Relaxed surfaces of LiSc5Hf2As8O32 (I-42m)

Miller indices refer to the conventional cell with roughly a = 9.5 Å, c = 12.2 Å. A slab's termination, or an adsorbate's site, needn't be the most stable one. Unless it was free, the lattice is the bulk crystal's, which may come from another functional.

A (110) slab (16 As, 4 Hf, 2 Li, 64 O and 10 Sc atoms), relaxed in r2SCAN with the first 40 atoms held:
96
Lattice="9.0923 0 0 -0.7872 9.0582 0 0 0 27.6527" pbc="T T F"
Li 0 0 12.111
O 2.425 0.663 12.111
As 5.635 1.114 12.111
O 7.295 1.133 12.111
As 2.106 2.297 12.111
O 0.45 2.473 12.111
O 5.394 2.776 12.111
Sc 7.673 3.334 12.111
Sc 4.153 4.529 12.111
O 6.375 5.068 12.111
O 2.299 5.614 12.111
As 0.622 5.71 12.111
O 4.497 6.79 12.111
As 6.199 6.762 12.111
O 0.497 7.366 12.111
Sc 2.658 7.933 12.111
O 4.882 0.27 13.387
O 2.869 3.129 13.386
O -0.154 4.887 13.387
O 6.867 7.49 13.451
O 0.256 0.279 14.202
O 7.388 3.129 14.237
O 4.459 4.863 14.211
O 2.478 7.631 14.237
As 1.024 1.117 15.412
O 2.729 1.089 15.397
O 4.939 2.242 15.443
O 0.848 2.813 15.397
O 1.806 5.115 15.443
Sc 7.292 7.954 15.411
Hf 4.546 0 15.462
O 6.745 0.585 15.482
As 6.622 2.265 15.462
Sc 3.14 3.425 15.514
Hf -0.394 4.529 15.462
As 5.177 5.646 15.512
O 6.882 5.618 15.527
O -0.001 6.771 15.482
As 1.683 6.794 15.462
O 5.001 7.342 15.527
O 0.264 0.288 7.408
O 7.522 3.192 7.442
O 4.368 4.764 7.428
O 2.529 7.77 7.442
O 4.958 2.212 8.547
O 1.775 5.13 8.547
O 6.902 5.66 8.525
O 5.041 7.366 8.525
O 6.728 0.579 8.551
As 1.041 1.135 8.605
O 2.774 1.185 8.595
As 6.671 2.293 8.566
O 0.94 2.866 8.595
As 5.186 5.657 8.571
O -0.006 6.753 8.551
As 1.707 6.845 8.566
Hf 8.675 4.515 8.835
Hf 3.747 9.033 8.835
Sc 3.199 3.489 8.856
Sc 7.393 8.064 8.94
O 0.35 0.382 9.947
O 7.373 3.088 9.91
O 4.493 4.901 9.929
O 2.439 7.613 9.91
O 6.859 7.481 10.726
O 4.88 0.279 10.779
O 2.868 3.128 10.794
O -0.145 4.886 10.779
O 0.279 0.305 16.661
O 7.428 3.119 16.654
O 4.385 4.783 16.682
O 2.464 7.67 16.654
O 4.801 0.426 17.436
O 2.632 2.871 17.382
O 0.008 4.82 17.436
O 7.001 7.636 17.424
O 6.568 5.199 18.732
O 4.611 6.994 18.732
Sc 8.242 8.989 18.727
O 2.129 0.485 18.834
O 7.215 1.1 18.793
O 0.299 2.163 18.834
Sc 7.648 3.451 18.796
As 6.273 6.842 18.8
O 0.471 7.283 18.793
Sc 2.776 7.918 18.796
As 5.521 1.173 18.878
As 2.026 2.21 18.851
O 5.478 2.854 18.895
Li 3.905 4.26 18.872
As 0.69 5.602 18.878
O 2.369 5.705 18.895
O 4.662 0.265 19.975
O 2.771 3.023 20.046
O -0.139 4.667 19.975
O 7.089 7.731 19.962

A (100) slab (24 As, 6 Hf, 3 Li, 96 O and 15 Sc atoms), relaxed in r2SCAN with the first 64 atoms held:
144
Lattice="9.4778 0 0 0 12.2892 0 0 0 28.7426" pbc="T T F"
O 3.886 1.155 11.698
O 8.577 4.245 11.719
O 5.619 4.99 11.67
O 3.858 7.299 11.67
O 0.901 8.044 11.719
O 5.591 11.135 11.698
O 0.947 2.127 11.765
O 8.531 10.162 11.765
O 6.252 2.647 12.239
O 3.226 9.642 12.239
O 8 0.379 12.296
O 3.318 3.498 12.331
O 1.485 5.692 12.302
O 7.993 6.598 12.302
O 6.16 8.791 12.331
O 1.478 11.91 12.296
Sc 2.333 1.498 13.151
As 7.144 1.515 13.152
As 2.405 4.629 13.223
Sc 7.072 4.646 13.223
Sc 2.406 7.643 13.223
As 7.073 7.66 13.223
As 2.334 10.774 13.152
Sc 7.145 10.791 13.151
O 8.057 2.647 14.043
O 1.421 9.642 14.043
O 6.224 0.453 14.072
O 1.513 3.498 14.135
O 3.261 5.766 14.079
O 6.217 6.524 14.079
O 7.965 8.791 14.135
O 3.254 11.836 14.072
O 5.686 4.017 14.609
O 3.792 8.272 14.609
O 0.88 1.155 14.704
O 3.838 1.9 14.656
O 8.625 4.99 14.676
O 0.852 7.299 14.676
O 5.64 10.39 14.656
O 8.597 11.135 14.704
As 0 0 15.557
Sc 4.739 0 15.557
As 4.739 3.029 15.557
Hf 0 3.072 15.557
As 0 6.145 15.557
Li 4.739 6.145 15.557
Hf 0 9.217 15.557
As 4.739 9.26 15.557
O 8.597 1.155 16.409
O 0.852 4.99 16.437
O 8.625 7.299 16.437
O 0.88 11.135 16.409
O 5.64 1.9 16.457
O 3.792 4.017 16.504
O 5.686 8.272 16.504
O 3.838 10.39 16.457
O 3.254 0.453 17.041
O 7.965 3.498 16.978
O 6.217 5.766 17.035
O 3.261 6.524 17.035
O 1.513 8.791 16.978
O 6.224 11.836 17.041
O 1.421 2.647 17.07
O 8.057 9.642 17.07
O 3.142 0.321 7.489
O 1.789 2.95 7.47
O 7.683 3.218 7.494
O 6.41 5.884 7.478
O 3.067 6.406 7.478
O 1.795 9.071 7.494
O 7.689 9.339 7.47
O 6.336 11.968 7.489
As 2.374 1.59 8.297
As 7.087 4.568 8.303
As 2.391 7.721 8.303
As 7.104 10.699 8.297
Sc 2.311 4.693 8.546
Sc 7.166 7.596 8.546
Sc 7.239 1.346 8.57
Sc 2.239 10.943 8.57
O 1.333 0.555 9.166
O 8.1 5.621 9.233
O 1.378 6.668 9.233
O 8.145 11.735 9.166
O 6.031 3.674 9.329
O 3.447 8.616 9.329
O 3.346 2.586 9.357
O 6.131 9.703 9.357
O 5.653 1.127 9.943
O 8.488 2.087 9.943
O 0.886 4.227 9.93
O 8.592 8.062 9.93
O 0.989 10.202 9.943
O 3.824 11.162 9.943
O 3.787 5.032 9.993
O 5.691 7.258 9.993
Li 0 0 10.796
As 4.739 0 10.816
Hf 4.743 3.081 10.797
As 9.46 3.098 10.841
Sc 0 6.145 10.805
As 4.739 6.145 10.828
As 0.018 9.191 10.841
Hf 4.735 9.208 10.797
As 2.302 1.491 17.947
As 7.062 4.617 17.87
Sc 2.395 4.673 17.908
Sc 7.083 7.616 17.908
As 2.416 7.673 17.87
As 7.176 10.799 17.947
Sc 7.175 1.517 18.009
Sc 2.303 10.773 18.009
O 6.054 3.503 18.713
O 3.424 8.786 18.713
O 1.431 0.355 18.794
O 7.968 5.656 18.808
O 1.509 6.634 18.808
O 8.046 11.934 18.794
O 3.21 2.632 18.874
O 6.268 9.658 18.874
O 8.341 2.39 19.402
O 0.98 4.253 19.374
O 8.497 8.036 19.374
O 1.137 9.899 19.402
O 5.671 1.09 19.517
O 3.764 5.068 19.538
O 5.714 7.221 19.538
O 3.807 11.199 19.517
Hf 4.706 3.063 20.13
Hf 4.771 9.226 20.13
Sc 0 6.145 20.173
Li 0 0 20.281
As 0.023 3.183 20.388
As 9.455 9.107 20.388
As 4.739 0 20.494
As 4.739 6.145 20.474
O 0.836 1.986 21.151
O 8.641 10.303 21.151
O 4.094 1.348 21.317
O 8.849 4.502 21.256
O 5.399 4.787 21.28
O 4.079 7.503 21.28
O 0.628 7.788 21.256
O 5.384 10.942 21.317

A (112) slab (24 As, 6 Hf, 3 Li, 96 O and 15 Sc atoms), relaxed in r2SCAN with the first 48 atoms held:
144
Lattice="9.0923 0 0 0 13.4036 0 0 0 27.4828" pbc="T T F"
Sc 4.94 0 12.029
Hf 0.394 3.351 12.029
Li 4.94 6.702 12.029
Hf 0.394 10.053 12.029
O 4.684 4.611 12.308
O 0.058 5.426 12.299
O 0.058 7.978 12.299
O 4.684 8.792 12.308
O 0.154 1.276 12.387
O 4.634 2.1 12.363
O 4.634 11.304 12.363
O 0.154 12.128 12.387
O 2.717 0 12.568
O 7.287 3.331 12.615
O 7.287 10.073 12.615
O 2.515 6.702 12.692
O 6.794 0 13.114
O 2.211 3.416 13.118
As 3.916 3.401 13.146
As 8.397 6.702 13.143
O 2.211 9.988 13.118
As 3.916 10.003 13.146
As 8.471 0 13.21
O 6.737 6.702 13.162
As 2.893 0 14.262
O 4.595 0 14.29
O 0.001 3.371 14.271
As 7.41 3.351 14.294
As 2.834 6.702 14.326
O 0.001 10.033 14.271
As 7.41 10.053 14.294
O 4.489 6.702 14.502
O 4.092 3.416 14.842
O 8.638 6.702 14.805
O 4.092 9.988 14.842
O 8.595 0 14.866
O 2.225 1.339 14.99
O 2.225 12.064 14.99
O 6.615 2.126 15.131
O 6.615 11.278 15.131
O 6.644 4.576 15.158
O 2.071 5.428 15.158
O 2.071 7.976 15.158
O 6.644 8.827 15.158
Sc 6.435 0 15.433
Sc 6.359 6.702 15.364
Sc 1.8 3.3 15.454
Sc 1.8 10.104 15.454
O 1.763 6.702 6.97
O 4.171 5.32 7.332
O 4.171 8.084 7.332
O 4.099 1.395 7.628
O 4.099 12.009 7.628
Sc 8.919 6.702 7.74
O 8.734 1.942 7.826
Hf 4.479 3.37 7.841
O 8.732 4.682 7.831
As 3.236 6.702 7.757
O 8.732 8.721 7.831
Hf 4.479 10.033 7.841
O 8.734 11.462 7.826
Li 9.017 0 7.972
O 2.334 3.471 8.122
O 6.851 6.702 8.055
O 2.334 9.932 8.122
O 6.541 0 8.211
O 6.37 3.349 8.41
O 6.37 10.054 8.41
As 3.537 0 8.454
As 8.137 3.28 8.507
As 8.137 10.123 8.507
O 1.86 0 8.565
O 2.926 6.702 9.419
As 6.975 6.702 9.723
As 6.973 0 9.776
As 2.4 3.394 9.771
O 4.136 3.398 9.845
O 8.75 6.702 9.822
As 2.4 10.009 9.771
O 4.136 10.006 9.845
O 8.656 0 10.003
O 3.791 0 10.138
O 8.228 3.34 10.259
O 8.228 10.063 10.259
O 6.299 5.378 10.477
O 6.299 8.026 10.477
O 1.704 2.141 10.644
O 1.704 11.263 10.644
O 6.262 1.285 10.687
O 1.661 4.6 10.674
O 1.661 8.804 10.674
O 6.262 12.118 10.687
Sc 1.445 0 10.753
Sc 6.022 3.365 10.957
Sc 1.451 6.702 10.959
Sc 6.022 10.039 10.957
Li 0.827 0 16.347
Sc 0.742 6.702 16.519
Hf 5.266 3.333 16.572
Hf 5.266 10.07 16.572
O 5 1.275 16.765
O 0.531 2.084 16.759
O 0.482 4.618 16.844
O 0.482 8.785 16.844
O 0.531 11.319 16.759
O 5 12.129 16.765
O 5.111 5.429 16.872
O 5.111 7.975 16.872
O 3.128 3.382 17.23
O 3.128 10.022 17.23
O 7.654 6.702 17.268
O 2.589 0 17.457
O 7.371 0 17.469
O 7.145 3.304 17.541
O 2.658 6.702 17.545
O 7.145 10.1 17.541
As 4.276 0 17.634
As 8.894 3.292 17.632
As 8.894 10.111 17.632
As 4.366 6.702 17.693
O 4.959 3.345 18.863
O 4.959 10.059 18.863
As 3.233 3.342 18.961
As 7.784 6.702 18.98
As 3.233 10.061 18.961
As 7.648 0 19.131
O 0.403 6.702 19.064
O 4.443 0 19.269
O 8.977 3.29 19.289
O 4.483 6.702 19.338
O 8.977 10.114 19.289
O 0.235 0 19.385
Sc 2.191 0 19.43
Sc 6.921 3.324 19.613
Sc 2.337 6.702 19.569
Sc 6.921 10.08 19.613
O 2.592 2.006 19.691
O 2.636 4.694 19.726
O 7.15 5.349 19.733
O 7.15 8.054 19.733
O 2.636 8.709 19.726
O 2.592 11.397 19.691
O 7.021 1.368 19.907
O 7.021 12.036 19.907
